Relaxed structures: Im-3m V(100) on P-62m Pd2Ge(10-10)

5 cells of V(100) on 2 of Pd2Ge(10-10), with [012] along [1-210]; the film is strained by +4.6% and +0.1% in the plane and −2.1% along its normal. The learned potential PET-MAD placed the film on the substrate, for up to three pairs of terminations. DFT then relaxed up to 6 Å on each side of the interface, with the rest of the substrate held and the rest of the film rigid, and the same atoms of each slab alone.

The interface (Ge12Pd24V40), relaxed in r2SCAN+rVV10:
76
Lattice="0 6.6682 0 -6.9693 0 0 0 0 34.56" pbc="T T F"
Ge -3.484 0.129 6.555
Ge 0 0.129 6.555
Pd -5.228 5.047 6.647
Pd -1.743 5.047 6.647
Pd -3.484 2.725 6.9
Pd 0 2.725 6.9
Pd -5.228 0.9 8.125
Pd -1.743 0.9 8.125
Ge -5.227 3.393 8.51
Ge -1.743 3.393 8.51
Pd -3.485 5.433 8.905
Pd -0.001 5.433 8.905
Pd -3.485 1.993 10.115
Pd -0.001 1.993 10.115
Ge -5.228 0.005 10.44
Ge -1.743 0.005 10.44
Pd -5.228 4.216 10.818
Pd -1.743 4.216 10.818
Pd -1.718 1.634 12.272
Pd -3.468 5.903 12.337
Pd -0.004 5.935 12.329
Pd -5.289 1.61 12.382
Ge -3.455 3.363 12.429
Ge -0.033 3.437 12.501
Pd -5.131 4.105 14.066
Ge -1.8 6.663 14.06
Ge -4.972 6.666 14.215
Pd -3.424 1.853 14.538
Pd -0.375 2.156 14.635
Pd -2.261 4.383 15.004
Pd -6.869 5.839 15.317
Pd -1.949 0.259 16.545
Pd -5.547 1.442 16.51
Pd -4.414 5.414 16.546
Ge -0.185 3.817 16.572
Ge -3.074 2.712 16.771
V -2.313 4.814 18.019
V -6.551 6.116 17.962
V -0.882 1.97 18.08
V -5.112 3.44 18.125
V -3.8 0.688 18.212
V -3.006 2.787 19.423
V -0.214 4.123 19.354
V -1.632 0.083 19.48
V -5.819 1.434 19.477
V -4.404 5.437 19.49
V -3.719 0.795 20.93
V -0.914 2.121 20.895
V -5.107 3.477 20.895
V -2.288 4.775 20.883
V -6.514 6.109 20.894
V -0.225 4.14 22.342
V -1.615 0.135 22.392
V -5.806 1.468 22.39
V -3 2.822 22.359
V -4.415 5.461 22.388
V -3.711 0.818 23.784
V -0.923 2.152 23.784
V -5.104 3.486 23.784
V -2.317 4.819 23.784
V -6.498 6.153 23.784
V -1.621 0.153 25.276
V -5.803 1.487 25.276
V -3.015 2.82 25.276
V -0.227 4.154 25.276
V -4.409 5.487 25.276
V -3.713 0.819 26.748
V -0.926 2.153 26.748
V -5.107 3.487 26.748
V -2.32 4.82 26.748
V -6.501 6.154 26.748
V -1.623 0.15 28.027
V -5.805 1.484 28.027
V -3.017 2.818 28.027
V -0.229 4.151 28.027
V -4.411 5.485 28.027

The strained slab of Im-3m V(100) alone (V40), relaxed in r2SCAN+rVV10:
40
Lattice="0 6.6682 0 -6.9693 0 0 0 0 23.04" pbc="T T F"
V -3.716 0.797 6.619
V -0.928 2.13 6.619
V -5.11 3.464 6.619
V -2.322 4.798 6.619
V -6.504 6.131 6.619
V -1.624 0.131 7.853
V -5.806 1.465 7.853
V -3.018 2.798 7.853
V -0.23 4.132 7.853
V -4.412 5.466 7.853
V -3.713 0.799 9.33
V -0.926 2.132 9.33
V -5.107 3.466 9.33
V -2.32 4.8 9.33
V -6.501 6.133 9.33
V -1.621 0.132 10.816
V -5.802 1.466 10.816
V -3.015 2.8 10.816
V -0.227 4.133 10.816
V -4.409 5.467 10.816
V -3.711 0.799 12.223
V -0.923 2.133 12.223
V -5.105 3.467 12.223
V -2.317 4.8 12.223
V -6.499 6.134 12.223
V -1.622 0.134 13.715
V -5.803 1.468 13.715
V -3.016 2.801 13.715
V -0.228 4.135 13.715
V -4.409 5.468 13.715
V -3.714 0.8 15.187
V -0.926 2.134 15.187
V -5.108 3.468 15.187
V -2.32 4.801 15.187
V -6.502 6.135 15.187
V -1.624 0.131 16.466
V -5.805 1.465 16.466
V -3.018 2.799 16.466
V -0.23 4.132 16.466
V -4.411 5.466 16.466

The interface (Ge12Pd24V40), relaxed in r2SCAN+rVV10:
76
Lattice="0 6.6682 0 -6.9693 0 0 0 0 34.56" pbc="T T F"
Pd -3.489 1.723 6.52
Pd -0.004 1.723 6.52
Ge -5.229 6.642 6.712
Ge -1.745 6.642 6.712
Pd -5.23 4.176 6.971
Pd -1.745 4.176 6.971
Ge -3.487 3.364 8.509
Ge -0.003 3.364 8.509
Pd -3.487 5.938 8.534
Pd -0.002 5.938 8.534
Pd -5.23 1.589 8.682
Pd -1.746 1.589 8.682
Pd -5.23 4.229 10.1
Pd -1.745 4.229 10.1
Ge -5.225 6.655 10.514
Ge -1.74 6.655 10.514
Pd -3.485 2.068 10.885
Pd -0.001 2.068 10.885
Pd -0.057 5.289 12.137
Pd -3.442 5.392 12.064
Ge -5.233 3.333 12.416
Ge -1.783 3.383 12.467
Pd -5.267 0.887 12.788
Pd -1.7 0.919 12.773
Ge -3.428 0.094 14.293
Pd -0.057 2.7 14.264
Pd -5.13 4.931 14.277
Ge -0.102 6.592 14.327
Pd -3.377 2.558 14.395
Pd -1.851 4.875 14.571
Pd -5.394 0.926 15.73
Ge -5.149 3.225 16.082
Pd -1.155 0.918 16.494
Pd -6.725 5.071 16.554
Pd -3.599 5.916 16.634
Ge -2.276 3.488 16.66
V -3.277 1.469 18.013
V -0.178 2.829 18.038
V -5.901 0.204 18.147
V -1.673 5.567 18.18
V -4.499 4.232 18.265
V -2.395 3.502 19.42
V -1.045 0.875 19.462
V -5.22 2.2 19.473
V -6.595 4.868 19.52
V -3.782 6.244 19.54
V -3.098 1.536 20.896
V -0.324 2.85 20.895
V -1.688 5.525 20.943
V -5.891 0.202 20.955
V -4.49 4.21 20.968
V -0.985 0.863 22.404
V -5.178 2.184 22.398
V -2.393 3.5 22.372
V -6.571 4.839 22.433
V -3.774 6.192 22.435
V -5.862 0.165 23.821
V -3.074 1.499 23.821
V -0.287 2.833 23.821
V -4.468 4.166 23.821
V -1.681 5.5 23.821
V -0.985 0.833 25.312
V -5.166 2.167 25.312
V -2.379 3.501 25.312
V -6.56 4.834 25.312
V -3.773 6.168 25.312
V -5.865 0.166 26.785
V -3.077 1.5 26.785
V -0.289 2.833 26.785
V -4.471 4.167 26.785
V -1.683 5.501 26.785
V -0.987 0.831 28.064
V -5.168 2.164 28.064
V -2.381 3.498 28.064
V -6.562 4.832 28.064
V -3.775 6.165 28.064

The interface (Ge12Pd24V40), relaxed in r2SCAN+rVV10:
76
Lattice="0 6.6682 0 -6.9693 0 0 0 0 35.84" pbc="T T F"
Pd -5.231 0.9 7.057
Pd -1.746 0.9 7.057
Ge -5.229 3.347 7.427
Ge -1.744 3.347 7.427
Pd -3.489 5.309 7.805
Pd -0.005 5.309 7.805
Pd -3.486 2.091 8.952
Pd -0.001 2.091 8.952
Ge -5.229 0.01 9.261
Ge -1.745 0.01 9.261
Pd -5.229 4.237 9.744
Pd -1.744 4.237 9.744
Pd -5.228 1.548 11.204
Pd -1.744 1.548 11.204
Ge -3.485 3.329 11.244
Ge -0.001 3.329 11.244
Pd -3.485 5.981 11.253
Pd -0.001 5.981 11.253
Pd -5.231 4.257 12.704
Pd -1.738 4.205 12.87
Ge -5.226 0.005 13.227
Ge -1.77 6.626 13.176
Pd -3.513 1.833 13.446
Pd -6.942 1.854 13.435
Pd -3.625 5.463 14.782
Ge -5.21 3.352 14.878
Pd -6.714 5.339 14.994
Ge -1.152 3.319 15.069
Pd -1.574 0.643 15.522
Pd -5.426 1.069 15.799
Pd -3.21 2.796 16.085
Pd -2.087 5.042 17.23
Ge -3.476 0.722 17.317
Pd -5.31 3.823 17.305
Pd -0.762 2.433 17.383
Ge -6.589 6.247 17.4
V -5.678 1.696 18.779
V -2.952 3.04 18.751
V -4.322 5.576 18.816
V -1.51 0.378 18.884
V -0.225 4.31 18.983
V -3.593 1.023 20.103
V -6.39 6.362 20.149
V -5.018 3.656 20.233
V -2.25 5.002 20.223
V -0.803 2.345 20.276
V -1.51 0.346 21.647
V -5.66 1.653 21.632
V -4.294 5.667 21.636
V -2.924 2.99 21.656
V -0.116 4.343 21.689
V -3.591 0.998 23.089
V -4.974 3.662 23.145
V -2.202 4.994 23.145
V -6.364 6.346 23.113
V -0.809 2.315 23.15
V -1.492 0.333 24.537
V -5.674 1.667 24.537
V -2.886 3 24.537
V -0.098 4.334 24.537
V -4.28 5.668 24.537
V -3.584 1.001 26.029
V -0.796 2.335 26.029
V -4.978 3.668 26.029
V -2.19 5.002 26.029
V -6.372 6.336 26.029
V -1.495 0.334 27.502
V -5.676 1.667 27.502
V -2.889 3.001 27.502
V -0.101 4.335 27.502
V -4.283 5.668 27.502
V -3.586 0.999 28.78
V -0.798 2.332 28.78
V -4.98 3.666 28.78
V -2.192 5 28.78
V -6.374 6.333 28.78
